Relaxed surfaces of NdTaO4 (P21/c)

Miller indices refer to the conventional cell with roughly a = 7.7 Å, b = 5.5 Å, c = 7.7 Å, beta = 100.1°. A slab's termination, or an adsorbate's site, needn't be the most stable one. Unless it was free, the lattice is the bulk crystal's, which may come from another functional.

A (012) slab (16 Nd, 64 O and 16 Ta atoms), relaxed in r2SCAN:
96
Lattice="7.615 0 0 -1.3406 13.3555 0 0 0 28.2591" pbc="T T F"
O 2.046 0.864 7.886
O 2.934 3.643 8.296
O 1.816 10.392 8.506
O 6.565 9.63 8.649
O 6.418 4.697 8.686
O 4.717 7.079 8.705
O 5.212 0.657 9.006
Ta 1.733 2.32 8.967
O 0.133 7.147 9.175
Nd 1.939 12.696 9.17
Ta 0.612 9.144 9.257
Nd 5.054 2.999 9.432
Nd 2.531 5.903 9.396
O -0.116 1.729 9.459
Nd 4.377 9.344 9.565
Ta 6.066 6.199 9.678
O 2.377 8.168 9.924
O 4.334 11.706 10.05
Ta 5.39 13.321 10.037
O 2.869 1.645 10.249
O 1.262 3.96 10.309
O 4.434 5.154 10.433
O -0.507 12.427 10.363
O 5.769 7.986 11.045
O 0.506 9.803 11.011
O 6.798 5.371 11.544
O 1.814 12.496 11.497
O 2.044 6.029 11.745
O 6.385 0.349 11.81
O 5.015 2.76 11.777
O 3.818 9.588 11.973
Ta 0.845 4.548 12.055
Ta 0.159 11.525 12.141
Nd 1.915 8.316 12.336
Nd 2.511 1.441 12.568
O 0.186 2.649 12.586
O 6.09 10.629 12.602
Nd 3.726 11.817 12.637
Nd 4.415 4.985 12.761
Ta 5.482 8.678 12.773
O 2.484 3.723 13.032
Ta 6.068 1.992 13.162
O 4.236 7.308 13.283
O 1.384 10.597 13.297
O -0.126 12.921 13.406
O -0.494 7.956 13.509
O 4.476 0.814 13.578
O 0.559 5.333 14.008
O 5.715 3.509 14.251
O 1.799 8.028 14.682
O 6.768 0.886 14.75
O 5.06 9.276 14.853
O 2.038 1.534 14.976
O 3.55 11.6 14.962
Ta 0.206 6.85 15.098
O 3.79 5.119 15.227
Ta 0.793 0.164 15.487
Nd 1.859 3.857 15.498
Nd 1.207 10.381 15.622
O 6.088 6.193 15.673
Nd 3.763 7.401 15.691
O -1.157 11.568 15.657
Nd 4.359 0.525 15.923
Ta 4.774 10.673 16.118
Ta 5.429 4.294 16.204
O 1.115 12.61 16.286
O -0.11 8.493 16.449
O 4.231 2.813 16.514
O 1.26 6.082 16.482
O 7.092 3.471 16.715
O 3.12 9.701 16.762
O 0.505 0.856 17.214
O 4.428 12.395 17.248
O 1.841 3.688 17.826
O 5.44 9.77 17.896
O 5.012 4.882 17.95
O 3.406 7.197 18.011
Ta -0.456 8.876 18.222
O 0.6 10.492 18.209
O 3.897 0.674 18.335
Ta 0.209 2.643 18.581
Nd 0.556 12.853 18.694
Nd 1.221 5.843 18.827
O 6.391 7.113 18.8
Nd 3.743 2.939 18.863
Ta 4.322 13.053 19.002
O 6.142 1.695 19.084
Nd 2.995 9.501 19.089
Ta 4.542 6.522 19.292
O 1.062 8.184 19.253
O 1.558 1.763 19.554
O -0.143 4.145 19.573
O 5.984 12.568 19.61
O 3.118 11.805 19.753
O 3.34 5.199 19.963
O 4.228 7.978 20.373
